Relaxed crystal structures

RbTaB2O6 (Cmcm), relaxed in r2SCAN:
{"group": "Cmcm", "cell": {"a": 6.562, "b": 12.524, "c": 7.087}, "sites": [["Rb", "4c", 0, 0.3332, 0.25], ["Ta", "4a", 0, 0, 0], ["B", "8g", 0.3092, 0.123, 0.25], ["O", "4c", 0, 0.9379, 0.25], ["O", "4c", 0, 0.6693, 0.25], ["O", "16h", 0.2169, 0.1022, 0.0817]]}

CsTa(BO3)2 (I41/amd), relaxed in r2SCAN:
{"group": "I4_1/amd", "origin": 2, "cell": {"a": 6.322, "c": 15.592}, "sites": [["Cs", "4a", 0, 0.75, 0.125], ["Ta", "4b", 0, 0.25, 0.375], ["B", "8e", 0, 0.25, 0.1641], ["O", "8e", 0, 0.25, 0.251], ["O", "16h", 0, 0.0643, 0.6308]]}

KTaB2O6 (Cm), relaxed in r2SCAN:
{"group": "Cm", "cell": {"a": 9.741, "b": 7.429, "c": 3.879, "beta": 100.98}, "sites": [["K", "2a", 0, 0, 0], ["Ta", "2a", 0.3977, 0, 0.421], ["B", "4b", 0.185, 0.3336, 0.4104], ["O", "2a", 0.4004, 0, 0.9021], ["O", "2a", 0.7534, 0, 0.4267], ["O", "4b", 0.0529, 0.3152, 0.4668], ["O", "4b", 0.2573, 0.1903, 0.3246]]}

CsTa(BO3)2 (C2/m), relaxed in r2SCAN:
{"group": "C2/m", "cell": {"a": 13.124, "b": 6.618, "c": 7.131, "beta": 109.93}, "sites": [["Cs", "4i", 0.3305, 0, 0.1531], ["Ta", "2a", 0, 0, 0], ["Ta", "2c", 0, 0, 0.5], ["B", "8j", 0.124, 0.3072, 0.3265], ["O", "4i", 0.935, 0, 0.2085], ["O", "4i", 0.6667, 0, 0.352], ["O", "8j", 0.1045, 0.2132, 0.1468], ["O", "8j", 0.1007, 0.2166, 0.4782]]}

CsTa(BO3)2 (P-1), relaxed in r2SCAN:
{"group": "P-1", "cell": {"a": 7.134, "b": 6.542, "c": 7.064, "alpha": 68.01, "beta": 108.36, "gamma": 89.72}, "sites": [["Cs", "2i", 0.1579, 0.6644, 0.6598], ["Ta", "1a", 0, 0, 0], ["Ta", "1d", 0.5, 0, 0], ["B", "2i", 0.3319, 0.1782, 0.2698], ["B", "2i", 0.3248, 0.5801, 0.2293], ["O", "2i", 0.1492, 0.1066, 0.2278], ["O", "2i", 0.1453, 0.6922, 0.1895], ["O", "2i", 0.469, 0.6862, 0.1603], ["O", "2i", 0.4846, 0.0864, 0.2369], ["O", "2i", 0.3595, 0.3509, 0.3392], ["O", "2i", 0.2085, 0.0677, 0.8706]]}

AgTaB2O6 (Pmn21), relaxed in r2SCAN:
{"group": "Pmn2_1", "cell": {"a": 7.371, "b": 3.898, "c": 9.309}, "sites": [["Ag", "2a", 0, 0.3274, 0.99], ["Ta", "2a", 0, 0.7, 0.3698], ["B", "4b", 0.1688, 0.4771, 0.6572], ["O", "2a", 0, 0.169, 0.3797], ["O", "2a", 0, 0.4316, 0.7209], ["O", "4b", 0.1901, 0.647, 0.5307], ["O", "4b", 0.189, 0.6609, 0.2276]]}
